Relaxed structures: KSc3VP4

Biaxial strain was applied to KSc3VP4 in the (001) plane. Positive strain is tensile. Indices refer to the conventional cell of the ordered crystal (P-43m). The atoms and the rest of the lattice relaxed, so that the only stress is the imposed one.

KSc3VP4 (P-43m), -2.4% biaxial strain in the (001) plane, relaxed in LDA (VASP):
{"group": "P-42m", "cell": {"a": 5.998, "c": 6.322}, "sites": [["K", "1b", 0.5, 0.5, 0.5], ["P", "4n", 0.2147, 0.2147, 0.7812], ["Sc", "1c", 0, 0, 0.5], ["Sc", "2e", 0, 0.5, 0], ["V", "1a", 0, 0, 0]]}

KSc3VP4 (P-43m), -1.2% biaxial strain in the (001) plane, relaxed in LDA (VASP):
{"group": "P-42m", "cell": {"a": 6.071, "c": 6.236}, "sites": [["K", "1b", 0.5, 0.5, 0.5], ["P", "4n", 0.2148, 0.2148, 0.7831], ["Sc", "1c", 0, 0, 0.5], ["Sc", "2e", 0, 0.5, 0], ["V", "1a", 0, 0, 0]]}

KSc3VP4 (P-43m), +1.2% biaxial strain in the (001) plane, relaxed in LDA (VASP):
{"group": "P-42m", "cell": {"a": 6.219, "c": 6.05}, "sites": [["K", "1b", 0.5, 0.5, 0.5], ["P", "4n", 0.2152, 0.2152, 0.7872], ["Sc", "1c", 0, 0, 0.5], ["Sc", "2e", 0, 0.5, 0], ["V", "1a", 0, 0, 0]]}

KSc3VP4 (P-43m), +2.4% biaxial strain in the (001) plane, relaxed in LDA (VASP):
{"group": "P-42m", "cell": {"a": 6.293, "c": 5.948}, "sites": [["K", "1b", 0.5, 0.5, 0.5], ["P", "4n", 0.2157, 0.2157, 0.7897], ["Sc", "1c", 0, 0, 0.5], ["Sc", "2e", 0, 0.5, 0], ["V", "1a", 0, 0, 0]]}

KSc3VP4 (P-43m), +2.4% biaxial strain in the (001) plane, other dimensions held, relaxed in LDA (VASP):
{"group": "P-42m", "cell": {"a": 6.293, "c": 6.145}, "sites": [["K", "1b", 0.5, 0.5, 0.5], ["P", "4n", 0.2127, 0.2127, 0.7893], ["Sc", "1c", 0, 0, 0.5], ["Sc", "2e", 0, 0.5, 0], ["V", "1a", 0, 0, 0]]}
